Relaxed crystal structures

Ac2MgO4 (I4/mmm), relaxed in r2SCAN:
{"group": "I4/mmm", "cell": {"a": 3.955, "c": 13.143}, "sites": [["Ac", "4e", 0, 0, 0.3636], ["Mg", "2a", 0, 0, 0], ["O", "4c", 0, 0.5, 0], ["O", "4e", 0, 0, 0.1735]]}

Ac2MgO4 (I4/mmm), relaxed in r2SCAN:
{"group": "I4/mmm", "cell": {"a": 4.175, "c": 12.943}, "sites": [["Ac", "4e", 0, 0, 0.3534], ["Mg", "2a", 0, 0, 0], ["O", "4c", 0, 0.5, 0], ["O", "4d", 0, 0.5, 0.25]]}

Sr2HfO4 (P21/c), relaxed in r2SCAN:
{"group": "P2_1/c", "cell": {"a": 6.967, "b": 5.82, "c": 5.744, "beta": 113.83}, "sites": [["Sr", "4e", 0.7014, 0.9868, 0.3397], ["Hf", "2a", 0, 0, 0], ["O", "4e", 0.9678, 0.2784, 0.2052], ["O", "4e", 0.3252, 0.052, 0.1504]]}

Sr2HfO4 (Cmce), relaxed in r2SCAN:
{"group": "Cmce", "cell": {"a": 13.026, "b": 5.707, "c": 5.707}, "sites": [["Sr", "8d", 0.3495, 0, 0], ["Hf", "4a", 0, 0, 0], ["O", "8d", 0.1617, 0, 0], ["O", "8f", 0, 0.2019, 0.2981]]}
